Relaxed point defects in AgRh2S4 (Fd-3m)

Each is one defect in a periodic cell, named by the atoms that it adds and removes. Nearby atoms may have rearranged, and its site needn't be the most stable one. Unless it was free, the lattice is the bulk crystal's, which may come from another functional.

One Ag vacancy (Ag7Rh16S32), relaxed in r2SCAN:
55
Lattice="0 0 10.0894 0 -10.0894 0 10.0894 0 0" pbc="T T T"
Rh 5.013 -10.085 0.004
Rh 7.599 -7.571 0.004
Rh 0.004 -5.076 0.004
Rh 2.518 -2.491 0.004
S 7.404 -9.932 0.157
S 5.208 -7.724 0.157
S 2.365 -4.881 0.157
S 0.157 -2.686 0.157
Ag 6.306 -3.784 1.261
S 5.208 -9.932 2.365
S 7.404 -7.724 2.365
S 0.157 -4.881 2.365
S 2.365 -2.686 2.365
Rh 7.599 -10.085 2.518
Rh 5.013 -7.571 2.518
Rh 2.518 -5.076 2.518
Rh 0.004 -2.491 2.518
S 2.641 -7.449 2.641
S 9.971 -0.118 2.641
S 4.876 -5.214 2.678
S 7.736 -2.353 2.678
Ag 8.832 -6.31 3.779
Ag 3.779 -1.257 3.779
S 4.876 -7.411 4.876
S 2.678 -5.214 4.876
S 9.934 -2.353 4.876
S 7.736 -0.156 4.876
Rh 0.004 -10.085 5.013
Rh 2.518 -7.571 5.013
Rh 5.042 -5.047 5.042
Rh 7.57 -2.52 5.042
S 2.365 -9.932 5.208
S 0.157 -7.724 5.208
S 7.406 -4.884 5.205
S 5.205 -2.683 5.205
Ag 6.306 -8.828 6.306
Ag 1.261 -3.784 6.306
S 0.157 -9.932 7.404
S 2.365 -7.724 7.404
S 5.205 -4.884 7.406
S 7.406 -2.683 7.406
Rh 2.518 -10.085 7.599
Rh 0.004 -7.571 7.599
Rh 7.57 -5.047 7.57
Rh 5.042 -2.52 7.57
S 7.736 -7.411 7.736
S 9.934 -5.214 7.736
S 2.678 -2.353 7.736
S 4.876 -0.156 7.736
Ag 3.779 -6.31 8.832
Ag 8.832 -1.257 8.832
S 7.736 -5.214 9.934
S 4.876 -2.353 9.934
S 9.971 -7.449 9.971
S 2.641 -0.118 9.971
